Relaxed point defects in MgZnO2 (P3m1)

Each is one defect in a periodic cell, named by the atoms that it adds and removes. Nearby atoms may have rearranged, and its site needn't be the most stable one. Unless it was free, the lattice is the bulk crystal's, which may come from another functional.

Si in place of one O atom (Mg18O35SiZn18, charge -1, atomic moments summing to 0.6 μB), loosely relaxed in r2SCAN:
72
Lattice="9.7839 0 0 4.892 8.4731 0 0 0 10.2552" pbc="T T T"
Mg 3.304 0.02 0.02
Mg 1.67 2.848 0.015
Mg 8.1 2.851 0
Mg 6.521 5.589 0.009
O 12.998 7.504 0.337
O 9.776 1.94 0.385
O 6.57 7.496 0.398
O 8.188 4.725 0.515
O 11.402 4.725 0.517
O 9.796 7.509 0.518
O 3.272 1.888 0.563
O 6.497 1.891 0.554
O 4.888 4.681 0.557
Zn 13.018 7.516 2.333
Zn 9.68 1.976 2.402
Zn 6.576 7.398 2.421
Zn 8.214 4.736 2.495
Zn 11.406 4.727 2.498
Zn 9.808 7.507 2.497
Zn 3.222 1.86 2.552
Zn 6.516 1.878 2.551
Zn 4.889 4.708 2.554
O 4.86 2.807 3.131
O 8.087 2.918 3.111
O 11.392 2.872 3.074
O 6.58 5.541 3.114
O 13.013 5.642 3.088
O 9.807 5.659 3.144
O 8.2 8.43 3.076
O 11.398 8.447 3.088
Si 0.053 0.024 3.458
Mg 4.889 2.821 5.095
Mg 8.193 2.798 5.087
Mg 11.369 2.786 5.066
Mg 9.795 5.648 5.113
Mg 6.526 5.691 5.092
Mg 13.068 5.703 5.074
Mg 8.105 8.445 5.071
Mg 11.476 8.46 5.075
O 3.246 1.87 5.634
O 6.532 1.878 5.635
O 4.897 4.715 5.639
O 8.158 4.704 5.644
O 11.445 4.699 5.611
O 9.798 7.552 5.612
O 9.788 2.023 5.933
O 6.658 7.455 5.947
O 12.988 7.495 5.872
Mg 0.052 0.02 5.96
Zn 3.263 1.88 7.613
Zn 6.516 1.891 7.608
Zn 4.901 4.694 7.612
Zn 8.15 4.705 7.602
Zn 11.436 4.693 7.574
Zn 9.781 7.55 7.574
Zn 12.934 7.464 7.838
Zn 9.784 2.041 7.878
Zn 6.659 7.452 7.893
O 0.01 0.006 8.16
O 4.889 2.82 8.243
O 9.801 5.655 8.192
O 3.344 0.045 8.32
O 6.462 0.042 8.274
O 1.712 2.868 8.315
O 8.073 2.865 8.308
O 3.271 5.571 8.28
O 6.521 5.556 8.317
Mg 0.006 0.001 10.245
Mg 6.48 0.031 10.227
Mg 4.881 2.818 10.227
Mg 3.268 5.594 10.234
Mg 9.795 5.653 10.171

Si in place of one O atom (Mg18O35SiZn18, charge +1, atomic moments summing to 0.6 μB), loosely relaxed in r2SCAN:
72
Lattice="9.7839 0 0 4.892 8.4731 0 0 0 10.2552" pbc="T T T"
Mg 8.192 2.877 0.006
Mg 6.583 5.661 0.007
Mg 9.82 5.673 0.048
Mg 4.961 2.864 0.094
O 9.883 1.987 0.333
O 6.658 7.575 0.335
O 13.371 7.724 0.377
O 3.331 1.923 0.582
O 6.595 1.888 0.582
O 8.198 4.738 0.584
O 4.928 4.77 0.582
O 11.509 4.798 0.552
O 9.906 7.572 0.55
Si 13.935 8.033 1.999
Zn 9.786 1.798 2.359
Zn 6.47 7.577 2.362
Zn 11.334 4.598 2.512
Zn 9.665 7.514 2.512
Zn 6.542 1.805 2.577
Zn 3.275 1.891 2.56
Zn 8.122 4.69 2.558
Zn 4.83 4.758 2.578
O 11.332 2.72 3.082
O 4.921 2.835 3.104
O 8.185 2.793 3.096
O 9.778 5.644 3.144
O 6.508 5.694 3.095
O 8.037 8.453 3.088
O 6.155 0.056 3.43
Zn 12.473 7.168 3.399
O 3.122 5.251 3.456
Mg 4.912 2.835 5.072
Mg 8.153 2.823 5.071
Mg 11.396 2.806 5.059
Mg 9.762 5.635 5.132
Mg 6.518 5.65 5.071
Mg 8.125 8.472 5.065
Mg 6.366 0.067 5.369
Mg 3.238 5.468 5.393
O 3.274 1.895 5.63
O 12.94 7.466 5.606
O 6.53 1.945 5.738
O 9.77 1.9 5.66
O 4.953 4.678 5.742
O 8.133 4.698 5.653
O 6.529 7.512 5.659
O 11.319 4.64 5.78
O 9.683 7.489 5.765
Mg 14.645 8.457 5.751
Zn 3.329 1.922 7.61
Zn 9.812 2.079 7.633
Zn 8.164 4.716 7.623
Zn 6.699 7.46 7.635
Zn 6.531 1.956 7.699
Zn 4.966 4.67 7.701
Zn 11.372 4.696 7.732
Zn 9.756 7.503 7.718
Zn 12.982 7.497 7.699
O 0.027 0.019 7.9
O 3.284 5.646 8.243
O 6.531 0.017 8.251
O 3.296 0.064 8.27
O 1.706 2.82 8.278
O 8.163 2.86 8.288
O 6.556 5.642 8.29
O 9.77 5.645 8.337
O 4.912 2.832 8.363
Mg 0.302 0.182 9.856
Mg 3.401 0.073 10.234
Mg 6.618 0.054 10.237
Mg 1.762 2.91 10.242
Mg 3.354 5.708 10.232

Si in place of one O atom (Mg18O35SiZn18, charge +3, atomic moments summing to 0.6 μB), loosely relaxed in r2SCAN:
72
Lattice="9.7839 0 0 4.892 8.4731 0 0 0 10.2552" pbc="T T T"
Mg 6.472 0.04 0.036
Mg 4.91 2.855 0.034
Mg 3.287 5.645 0.008
Mg 9.799 5.673 0.015
Mg 8.192 2.792 0.083
Mg 11.422 2.868 0.063
O 6.465 7.397 0.069
O 8.191 4.69 0.531
O 13.069 7.565 0.543
O 9.834 1.825 0.591
O 3.273 1.894 0.556
O 6.524 1.908 0.59
O 4.989 4.821 0.633
O 11.439 4.756 0.589
O 9.735 7.563 0.605
Zn 5.878 6.66 1.776
Zn 12.779 7.412 2.443
Zn 3.247 1.977 2.5
Zn 8.213 4.62 2.503
Zn 11.359 4.753 2.548
Zn 9.899 1.808 2.594
Zn 6.566 1.867 2.551
Zn 9.679 7.53 2.56
Zn 4.81 4.504 2.655
O 8.25 2.719 3.109
O 6.522 5.407 3.117
O 3.283 5.658 3.132
O 3.05 0.07 3.224
O 4.899 2.682 3.207
O 11.453 2.91 3.168
O 9.746 5.685 3.151
O 11.352 8.448 3.158
Si 6.302 8.257 3.441
O 6.352 7.698 5.045
Mg 6.51 0.033 5.142
Mg 8.161 2.839 5.084
Mg 6.507 5.606 5.083
Mg 9.795 5.673 5.12
Mg 13.024 5.685 5.117
Mg 4.904 2.814 5.177
Mg 11.419 2.899 5.152
Mg 3.326 0.087 5.323
O 4.86 4.723 5.601
O 8.162 4.733 5.605
O 3.243 1.947 5.738
O 6.55 1.903 5.713
O 11.416 4.765 5.714
O 9.781 7.548 5.696
O 12.994 7.541 5.715
O 9.793 2 5.763
Mg 9.691 0.099 5.935
Zn 4.823 4.691 7.552
Zn 8.245 4.682 7.551
Zn 6.527 1.922 7.692
Zn 3.275 1.987 7.711
Zn 9.787 2.125 7.734
Zn 11.415 4.743 7.683
Zn 9.802 7.525 7.68
Zn 12.855 7.459 7.699
O 9.756 0.041 8.001
O 6.534 5.614 7.976
Zn 6.544 7.509 8.103
O 3.265 0.051 8.189
O 6.484 0.042 8.331
O 4.915 2.892 8.322
O 3.287 5.647 8.31
O 9.776 5.671 8.294
O 8.125 2.881 8.359
O 11.441 2.885 8.357
Mg 6.626 5.397 9.913
Mg 9.714 0.06 10.056
Mg 3.266 0.027 10.215

As in place of one O atom (AsMg18O35Zn18, charge -1), loosely relaxed in r2SCAN:
72
Lattice="9.7839 0 0 4.892 8.4731 0 0 0 10.2552" pbc="T T T"
Mg 0.004 0 0.01
Mg 3.266 5.602 -0.001
O 9.79 1.941 0.39
O 6.578 7.506 0.392
O 13 7.505 0.392
O 8.183 4.722 0.517
O 11.396 4.719 0.519
O 9.787 7.509 0.519
O 3.285 1.896 0.558
O 6.514 1.892 0.558
O 4.897 4.696 0.56
Zn 9.786 2.016 2.402
Zn 6.653 7.458 2.406
Zn 12.913 7.454 2.406
Zn 8.184 4.717 2.499
Zn 11.379 4.716 2.5
Zn 9.781 7.487 2.5
Zn 3.257 1.879 2.553
Zn 6.542 1.872 2.554
Zn 4.893 4.729 2.556
O 4.901 2.829 3.126
O 8.134 2.89 3.107
O 11.444 2.888 3.104
O 6.577 5.59 3.106
O 12.992 5.584 3.102
O 8.231 8.463 3.102
O 11.334 8.458 3.103
O 9.784 5.644 3.151
As 4.889 8.462 3.365
Mg 4.899 2.829 5.091
Mg 8.193 2.797 5.086
Mg 11.389 2.799 5.084
Mg 9.787 5.648 5.123
Mg 6.525 5.692 5.085
Mg 13.053 5.689 5.082
Mg 8.121 8.458 5.082
Mg 11.457 8.458 5.082
O 3.262 1.88 5.64
O 6.536 1.88 5.641
O 4.898 4.722 5.642
O 8.148 4.699 5.642
O 11.428 4.701 5.64
O 9.789 7.545 5.638
O 9.793 1.992 5.887
O 6.627 7.478 5.889
O 12.952 7.475 5.888
Mg 4.897 8.47 5.866
Zn 3.273 1.885 7.616
Zn 6.518 1.886 7.616
Zn 4.895 4.7 7.617
Zn 8.143 4.698 7.603
Zn 11.431 4.698 7.601
Zn 9.786 7.544 7.599
Zn 9.789 2.004 7.84
Zn 6.639 7.466 7.84
Zn 12.934 7.463 7.839
O 9.789 5.648 8.203
O 4.895 8.468 8.166
O 3.329 0.043 8.298
O 6.462 0.042 8.298
O 4.896 2.825 8.251
O 1.703 2.855 8.296
O 8.091 2.855 8.298
O 3.27 5.571 8.302
O 6.521 5.573 8.301
Mg 3.306 0.03 10.25
Mg 1.679 2.846 10.249
Mg 4.9 2.829 10.236
Mg 9.79 5.651 10.177
Mg 6.486 0.025 10.251
Mg 8.116 2.848 10.251
Mg 6.527 5.603 10.253

As in place of one O atom (AsMg18O35Zn18, charge +1, atomic moments summing to 1.4 μB), loosely relaxed in r2SCAN:
72
Lattice="9.7839 0 0 4.892 8.4731 0 0 0 10.2552" pbc="T T T"
Mg 1.674 2.832 0.007
Mg 8.121 2.841 0.003
O 6.551 7.508 0.414
O 13.031 7.511 0.436
O 9.787 1.889 0.488
O 8.184 4.718 0.533
O 11.417 4.712 0.542
O 9.796 7.521 0.54
O 3.277 1.878 0.559
O 6.523 1.882 0.564
O 4.904 4.692 0.551
Zn 9.757 2.178 2.432
Zn 12.787 7.331 2.354
Zn 6.671 7.363 2.365
Zn 3.273 1.872 2.531
Zn 6.52 1.891 2.538
Zn 4.917 4.68 2.528
Zn 8.192 4.74 2.504
Zn 11.397 4.703 2.51
Zn 9.763 7.516 2.507
O 4.888 2.805 3.146
O 1.652 2.851 3.133
O 8.113 2.898 3.137
O 3.249 5.586 3.131
O 6.563 5.58 3.131
O 9.806 5.659 3.146
O 8.15 8.443 3.108
O 11.396 8.451 3.111
As 14.659 8.47 3.333
Mg 6.543 0.002 5.109
Mg 4.899 2.822 5.117
Mg 8.17 2.835 5.123
Mg 11.414 2.83 5.127
Mg 3.279 5.658 5.121
Mg 6.527 5.664 5.111
Mg 9.793 5.656 5.126
Mg 8.14 8.472 5.103
O 9.789 7.548 5.642
O 3.26 1.88 5.654
O 6.54 1.883 5.654
O 4.904 4.71 5.654
O 8.159 4.724 5.663
O 11.431 4.719 5.656
O 9.794 1.995 5.836
O 6.552 7.525 5.767
O 13.016 7.513 5.772
Mg 9.78 0.054 5.99
Zn 3.276 1.891 7.63
Zn 6.517 1.897 7.628
Zn 4.907 4.683 7.626
Zn 8.167 4.704 7.625
Zn 11.421 4.7 7.622
Zn 9.786 7.533 7.612
Zn 9.789 2.05 7.804
Zn 6.653 7.457 7.765
Zn 12.918 7.453 7.767
O 9.783 0.003 8.107
O 9.798 5.654 8.234
O 3.307 0.026 8.274
O 6.486 0.029 8.273
O 4.897 2.82 8.264
O 1.689 2.851 8.311
O 8.106 2.852 8.308
O 3.276 5.596 8.268
O 6.529 5.599 8.268
Mg 3.302 0.016 10.233
Mg 6.492 0.027 10.227
Mg 4.898 2.815 10.241
Mg 3.279 5.59 10.218
Mg 6.532 5.594 10.221
Mg 9.8 5.651 10.206
Mg 4.901 8.465 10.152

As in place of one O atom (AsMg18O35Zn18, charge +3), loosely relaxed in r2SCAN:
72
Lattice="9.7839 0 0 4.892 8.4731 0 0 0 10.2552" pbc="T T T"
Mg 6.467 0.031 0.018
Mg 4.895 2.811 0.019
Mg 3.295 5.635 0.004
Mg 9.781 5.671 0.013
Mg 8.189 2.77 0.078
Mg 11.423 2.871 0.062
O 6.499 7.347 0.094
O 8.172 4.678 0.535
O 13.047 7.559 0.543
O 9.844 1.802 0.611
O 3.252 1.87 0.553
O 6.524 1.891 0.587
O 4.952 4.731 0.581
O 11.428 4.763 0.582
O 9.725 7.563 0.602
Zn 6.276 6.619 1.865
Zn 12.692 7.409 2.421
Zn 6.541 1.887 2.549
Zn 3.256 2.032 2.496
Zn 8.264 4.565 2.511
Zn 11.383 4.803 2.539
Zn 9.903 1.939 2.597
Zn 4.8 4.548 2.58
Zn 9.648 7.57 2.561
O 8.238 2.694 3.143
O 6.558 5.248 3.134
O 3.3 5.701 3.135
O 9.745 5.71 3.134
O 4.896 2.726 3.19
O 11.467 2.977 3.169
O 11.32 8.472 3.166
O 3.095 0.163 3.264
As 6.189 8.326 3.39
Mg 6.503 0.043 5.146
Mg 8.156 2.83 5.115
Mg 6.513 5.575 5.077
Mg 9.792 5.685 5.109
Mg 13.032 5.702 5.119
O 6.36 7.653 5.108
Mg 4.893 2.832 5.152
Mg 11.418 2.917 5.155
Mg 3.305 0.101 5.332
O 4.852 4.73 5.611
O 8.179 4.726 5.612
O 6.532 1.913 5.712
O 3.237 1.965 5.736
O 11.415 4.787 5.709
O 9.769 7.557 5.68
O 12.998 7.564 5.718
O 9.799 2.003 5.785
Mg 9.705 0.102 5.967
Zn 4.804 4.677 7.554
Zn 8.245 4.68 7.553
Zn 6.523 1.923 7.684
Zn 3.257 1.99 7.699
Zn 11.409 4.749 7.677
Zn 9.795 7.525 7.654
Zn 12.851 7.461 7.702
Zn 9.79 2.118 7.756
O 9.757 0.034 8.035
O 6.524 5.595 7.971
Zn 6.538 7.484 8.101
O 3.247 0.046 8.163
O 6.47 0.041 8.317
O 4.905 2.87 8.311
O 3.279 5.651 8.307
O 9.77 5.678 8.295
O 8.123 2.878 8.363
O 11.436 2.896 8.363
Mg 6.574 5.337 9.899
Mg 9.731 0.008 10.098
Mg 3.27 0.022 10.179

As in place of one O atom (AsMg18O35Zn18, atomic moments summing to 0.7 μB), loosely relaxed in r2SCAN:
72
Lattice="9.7839 0 0 4.892 8.4731 0 0 0 10.2552" pbc="T T T"
O 9.781 1.927 0.411
O 6.56 7.505 0.406
O 13.011 7.508 0.386
O 8.185 4.725 0.526
O 11.412 4.72 0.533
O 9.795 7.521 0.536
O 3.273 1.888 0.564
O 6.514 1.89 0.562
O 4.896 4.693 0.563
Zn 12.874 7.414 2.335
Zn 9.713 2.048 2.392
Zn 6.635 7.377 2.381
Zn 3.238 1.869 2.544
Zn 6.52 1.892 2.548
Zn 4.903 4.694 2.55
Zn 8.203 4.731 2.501
Zn 11.395 4.702 2.506
Zn 9.776 7.516 2.508
O 4.869 2.806 3.138
O 11.395 2.847 3.106
O 8.107 2.903 3.126
O 6.573 5.567 3.125
O 13.019 5.619 3.109
O 9.807 5.661 3.142
O 8.159 8.438 3.103
O 11.393 8.454 3.105
As 4.893 8.471 3.397
Mg 4.895 2.823 5.107
Mg 8.188 2.814 5.108
Mg 11.393 2.812 5.102
Mg 3.28 5.681 5.103
Mg 6.534 5.679 5.108
Mg 9.795 5.652 5.118
Mg 8.134 8.456 5.102
Mg 11.456 8.468 5.102
O 3.255 1.876 5.643
O 6.537 1.884 5.643
O 4.904 4.715 5.644
O 11.437 4.709 5.637
O 9.8 7.547 5.633
O 8.164 4.71 5.653
O 12.989 7.497 5.835
Mg 0.031 0.016 5.928
O 9.797 1.997 5.876
O 6.629 7.483 5.875
Zn 3.273 1.886 7.622
Zn 6.517 1.896 7.618
Zn 4.905 4.691 7.619
Zn 8.158 4.706 7.613
Zn 11.427 4.701 7.603
Zn 9.786 7.54 7.6
Zn 9.787 2.032 7.832
Zn 6.654 7.458 7.83
Zn 12.938 7.468 7.804
O 0.01 0.004 8.141
O 9.798 5.655 8.219
O 3.33 0.038 8.302
O 6.476 0.038 8.274
O 4.895 2.823 8.258
O 1.701 2.86 8.302
O 8.092 2.859 8.297
O 3.276 5.585 8.274
O 6.526 5.576 8.296
Mg 0.006 0.003 10.203
Mg 6.485 0.033 10.224
Mg 4.892 2.822 10.239
Mg 8.112 2.852 10.244
Mg 3.273 5.594 10.223
Mg 6.527 5.594 10.242
Mg 9.798 5.656 10.195
Mg 3.302 0.023 10.253
Mg 1.671 2.844 10.254

As in place of one O atom (AsMg18O35Zn18, charge +2, atomic moments summing to 0.7 μB), loosely relaxed in r2SCAN:
72
Lattice="9.7839 0 0 4.892 8.4731 0 0 0 10.2552" pbc="T T T"
Mg 6.522 0.006 0.01
Mg 3.286 5.592 0.005
Mg 1.676 2.821 0.052
Mg 8.153 2.807 0.054
O 6.578 7.478 0.236
O 3.297 1.869 0.538
O 4.911 4.666 0.531
O 8.208 4.694 0.529
O 9.817 7.499 0.531
O 13.068 7.514 0.534
O 9.809 1.848 0.603
O 6.533 1.868 0.576
O 11.426 4.704 0.566
Zn 6.801 7.282 2.184
Zn 3.308 1.868 2.501
Zn 6.541 1.87 2.548
Zn 4.923 4.627 2.5
Zn 8.254 4.67 2.499
Zn 11.434 4.693 2.527
Zn 12.875 7.339 2.465
Zn 9.845 7.481 2.499
Zn 9.822 2.081 2.567
O 6.599 5.532 3.024
O 8.204 8.42 3.003
O 11.454 8.44 3.136
O 1.704 2.84 3.159
O 4.913 2.777 3.161
O 8.163 2.826 3.16
O 3.296 5.571 3.154
O 9.835 5.632 3.153
As 5.21 8.295 3.517
Mg 3.22 0.044 4.98
Mg 6.466 5.649 4.983
Mg 6.487 0.011 5.122
Mg 4.875 2.824 5.129
Mg 8.123 2.875 5.136
Mg 11.396 2.854 5.145
Mg 9.769 5.665 5.126
Mg 13.03 5.665 5.137
O 6.182 7.723 5.071
O 4.883 4.729 5.64
O 8.093 4.787 5.642
O 9.698 7.565 5.617
O 3.226 1.873 5.65
O 6.52 1.889 5.671
O 11.402 4.734 5.68
O 12.948 7.518 5.8
O 9.752 2.057 5.864
Mg 9.617 0.148 6.083
Zn 3.263 1.913 7.622
Zn 6.515 1.889 7.639
Zn 4.862 4.679 7.606
Zn 8.15 4.715 7.606
Zn 11.411 4.709 7.641
Zn 9.762 7.524 7.587
Zn 9.781 2.153 7.829
Zn 12.839 7.422 7.775
O 9.748 0.032 8.116
O 3.266 0.025 8.21
O 4.889 2.822 8.241
O 6.497 5.614 8.203
O 9.776 5.656 8.224
Zn 6.548 7.502 8.172
O 6.448 0.024 8.302
O 1.69 2.861 8.349
O 8.083 2.875 8.346
O 3.265 5.599 8.306
Mg 3.372 0.031 10.197
Mg 9.767 0.007 10.195
Mg 4.915 2.797 10.215
Mg 6.548 5.502 10.181
Mg 9.816 5.634 10.199

P in place of one O atom (Mg18O35PZn18, charge -1), loosely relaxed in r2SCAN:
72
Lattice="9.7839 0 0 4.892 8.4731 0 0 0 10.2552" pbc="T T T"
Mg 0.003 0 0.086
O 9.79 1.953 0.417
O 6.587 7.501 0.416
O 12.988 7.498 0.414
O 8.176 4.719 0.516
O 11.403 4.715 0.518
O 9.786 7.515 0.518
O 3.278 1.892 0.553
O 6.52 1.888 0.553
O 4.897 4.701 0.554
Zn 9.788 2.002 2.436
Zn 6.633 7.473 2.434
Zn 12.929 7.464 2.432
Zn 3.25 1.875 2.549
Zn 6.55 1.867 2.549
Zn 8.176 4.716 2.497
Zn 11.388 4.712 2.498
Zn 9.778 7.501 2.498
Zn 4.893 4.737 2.55
O 4.901 2.829 3.11
O 8.135 2.889 3.12
O 11.443 2.885 3.122
O 6.573 5.599 3.118
O 9.785 5.646 3.136
O 12.995 5.59 3.117
O 8.223 8.464 3.119
O 11.34 8.458 3.117
P 4.89 8.47 3.256
Mg 4.9 2.826 5.076
Mg 8.191 2.803 5.096
Mg 11.393 2.805 5.098
Mg 9.788 5.647 5.109
Mg 6.528 5.684 5.096
Mg 13.051 5.682 5.095
Mg 8.129 8.458 5.097
Mg 11.451 8.456 5.094
O 3.267 1.882 5.641
O 6.534 1.881 5.64
O 4.899 4.714 5.641
O 8.154 4.703 5.647
O 11.424 4.705 5.646
O 9.79 7.536 5.645
Mg 4.897 8.47 5.676
O 9.793 1.968 5.863
O 6.606 7.489 5.864
O 12.974 7.487 5.864
Zn 3.277 1.885 7.62
Zn 6.517 1.885 7.618
Zn 4.896 4.695 7.62
Zn 8.149 4.701 7.612
Zn 11.424 4.701 7.611
Zn 9.786 7.536 7.61
Zn 9.787 1.955 7.828
Zn 6.594 7.491 7.829
Zn 12.978 7.488 7.828
O 9.788 5.647 8.22
O 4.894 8.469 8.247
O 3.318 0.034 8.284
O 6.473 0.034 8.284
O 1.692 2.848 8.282
O 4.898 2.824 8.262
O 8.101 2.849 8.284
O 3.27 5.582 8.286
O 6.522 5.585 8.286
Mg 3.299 0.024 10.24
Mg 6.49 0.021 10.24
Mg 1.671 2.843 10.238
Mg 4.899 2.827 10.248
Mg 8.123 2.845 10.241
Mg 3.265 5.608 10.242
Mg 6.527 5.611 10.242
Mg 9.79 5.65 10.193

P in place of one O atom (Mg18O35PZn18, charge +1, atomic moments summing to 1.3 μB), loosely relaxed in r2SCAN:
72
Lattice="9.7839 0 0 4.892 8.4731 0 0 0 10.2552" pbc="T T T"
Mg 1.665 2.833 0.007
Mg 8.127 2.839 0.002
O 9.786 1.886 0.496
O 8.183 4.718 0.531
O 11.415 4.715 0.538
O 6.538 7.514 0.454
O 9.796 7.522 0.54
O 13.04 7.518 0.459
O 3.273 1.878 0.556
O 6.521 1.885 0.559
O 4.903 4.692 0.55
Zn 6.644 7.379 2.416
Zn 12.831 7.366 2.387
Zn 3.266 1.876 2.526
Zn 6.518 1.898 2.532
Zn 9.75 2.111 2.459
Zn 4.915 4.677 2.526
Zn 8.197 4.737 2.501
Zn 11.395 4.705 2.504
Zn 9.767 7.515 2.506
O 4.883 2.804 3.147
O 8.114 2.896 3.131
O 11.427 2.851 3.124
O 3.251 5.597 3.124
O 6.562 5.578 3.13
O 9.807 5.661 3.148
O 8.151 8.447 3.11
O 11.399 8.458 3.109
P 9.777 0.005 3.276
Mg 6.541 0.001 5.106
Mg 4.898 2.822 5.12
Mg 8.163 2.838 5.114
Mg 11.415 2.83 5.116
Mg 3.277 5.657 5.115
Mg 6.528 5.657 5.11
Mg 9.796 5.656 5.128
Mg 8.144 8.471 5.105
O 9.79 7.549 5.646
O 3.257 1.88 5.654
O 6.539 1.881 5.652
O 4.901 4.712 5.655
O 8.162 4.722 5.664
O 11.432 4.714 5.656
O 9.791 1.976 5.797
O 6.562 7.516 5.767
O 13.017 7.514 5.76
Mg 9.788 0.038 5.94
Zn 3.273 1.887 7.63
Zn 6.518 1.895 7.627
Zn 4.906 4.686 7.628
Zn 8.164 4.706 7.627
Zn 11.424 4.7 7.624
Zn 9.786 7.536 7.618
Zn 9.787 2.041 7.773
Zn 6.649 7.458 7.765
Zn 12.928 7.461 7.758
O 0.003 0.005 8.099
O 9.798 5.654 8.23
O 3.303 0.024 8.284
O 6.492 0.027 8.276
O 1.681 2.846 8.304
O 4.896 2.82 8.257
O 8.112 2.848 8.3
O 3.276 5.604 8.271
O 6.528 5.602 8.278
Mg 4.901 8.47 10.147
Mg 3.293 0.011 10.246
Mg 6.498 0.025 10.234
Mg 4.894 2.816 10.235
Mg 3.278 5.598 10.227
Mg 6.531 5.603 10.236
Mg 9.797 5.652 10.203

P in place of one O atom (Mg18O35PZn18, charge +3), loosely relaxed in r2SCAN:
72
Lattice="9.7839 0 0 4.892 8.4731 0 0 0 10.2552" pbc="T T T"
Mg 6.466 0.029 0.018
Mg 4.899 2.81 0.006
Mg 9.782 5.667 0
Mg 8.199 2.756 0.085
Mg 11.414 2.868 0.08
O 6.481 7.357 0.111
O 8.196 4.659 0.531
O 13.046 7.554 0.543
O 9.847 1.791 0.627
O 3.257 1.872 0.557
O 6.523 1.888 0.589
O 4.941 4.723 0.579
O 11.427 4.769 0.581
O 9.718 7.562 0.598
Zn 6.189 6.719 1.919
Zn 12.704 7.405 2.425
Zn 3.252 2.052 2.494
Zn 8.273 4.546 2.5
Zn 11.38 4.804 2.539
Zn 9.659 7.548 2.548
Zn 9.944 1.815 2.648
Zn 6.562 1.878 2.552
Zn 4.812 4.522 2.566
O 8.273 2.668 3.135
O 6.562 5.26 3.088
O 3.315 5.693 3.129
O 9.739 5.707 3.146
O 4.904 2.705 3.203
O 11.468 2.983 3.165
O 11.313 8.46 3.161
O 3.012 0.166 3.271
P 6.287 8.34 3.426
Mg 6.513 5.577 5.018
O 6.335 7.711 4.974
Mg 6.499 0.044 5.141
Mg 8.161 2.837 5.104
Mg 11.419 2.928 5.144
Mg 9.789 5.686 5.12
Mg 13.033 5.703 5.113
Mg 4.902 2.842 5.165
Mg 3.31 0.123 5.351
O 4.867 4.749 5.607
O 8.161 4.737 5.609
O 6.54 1.913 5.709
O 3.237 1.981 5.739
O 11.416 4.792 5.711
O 9.758 7.564 5.677
O 12.992 7.563 5.714
O 9.805 2.013 5.779
Mg 9.689 0.113 5.932
Zn 4.825 4.683 7.556
Zn 8.234 4.668 7.559
Zn 6.523 1.921 7.684
Zn 3.248 1.992 7.708
Zn 11.412 4.745 7.68
Zn 9.789 7.527 7.66
Zn 12.853 7.46 7.7
Zn 9.796 2.112 7.752
O 9.762 0.027 8.014
O 6.531 5.586 8.021
Zn 6.529 7.473 8.125
O 3.236 0.043 8.163
O 6.468 0.037 8.315
O 4.902 2.866 8.298
O 3.284 5.648 8.299
O 9.768 5.675 8.281
O 8.128 2.86 8.362
O 11.432 2.895 8.376
Mg 6.585 5.354 9.96
Mg 9.722 0.017 10.096
Mg 3.256 0.022 10.19
Mg 3.293 5.63 10.253

P in place of one O atom (Mg18O35PZn18, atomic moments summing to 0.7 μB), loosely relaxed in r2SCAN:
72
Lattice="9.7839 0 0 4.892 8.4731 0 0 0 10.2552" pbc="T T T"
Mg 3.292 0.015 0.008
Mg 1.659 2.84 0.007
O 9.777 1.914 0.443
O 6.548 7.507 0.444
O 13.017 7.513 0.389
O 8.18 4.721 0.53
O 11.409 4.718 0.532
O 9.792 7.519 0.534
O 3.267 1.885 0.565
O 6.51 1.886 0.558
O 4.89 4.691 0.559
Zn 12.935 7.46 2.347
Zn 9.707 2.023 2.429
Zn 6.616 7.386 2.426
Zn 3.234 1.868 2.543
Zn 6.513 1.889 2.543
Zn 4.893 4.694 2.544
Zn 8.199 4.728 2.504
Zn 11.4 4.714 2.505
Zn 9.789 7.514 2.506
O 4.865 2.807 3.14
O 8.103 2.896 3.13
O 11.391 2.85 3.103
O 6.564 5.564 3.129
O 13.022 5.638 3.102
O 9.802 5.659 3.146
O 8.166 8.437 3.102
O 11.402 8.455 3.102
P 0.017 0.004 3.354
Mg 4.892 2.822 5.111
Mg 8.18 2.819 5.111
Mg 11.395 2.817 5.098
Mg 3.28 5.678 5.094
Mg 6.535 5.67 5.112
Mg 9.795 5.652 5.123
Mg 8.139 8.456 5.099
Mg 11.453 8.47 5.095
O 3.251 1.874 5.645
O 6.534 1.883 5.646
O 4.901 4.714 5.648
O 11.439 4.711 5.64
O 9.802 7.547 5.639
O 8.164 4.71 5.659
Mg 0.046 0.023 5.843
O 13.009 7.507 5.793
O 9.795 1.996 5.856
O 6.63 7.48 5.859
Zn 3.266 1.883 7.626
Zn 6.516 1.892 7.623
Zn 4.902 4.692 7.624
Zn 8.157 4.705 7.622
Zn 11.427 4.7 7.61
Zn 9.786 7.541 7.609
Zn 9.786 2.02 7.811
Zn 6.649 7.459 7.814
Zn 12.961 7.477 7.768
O 0.017 0.005 8.135
O 9.797 5.653 8.222
O 3.323 0.034 8.307
O 6.489 0.029 8.266
O 4.891 2.821 8.255
O 1.691 2.856 8.306
O 8.097 2.853 8.3
O 3.274 5.598 8.267
O 6.525 5.581 8.301
Mg 0.007 0.002 10.194
Mg 6.488 0.025 10.221
Mg 4.886 2.819 10.236
Mg 3.268 5.602 10.222
Mg 9.794 5.653 10.198
Mg 8.114 2.846 10.251
Mg 6.523 5.6 10.251
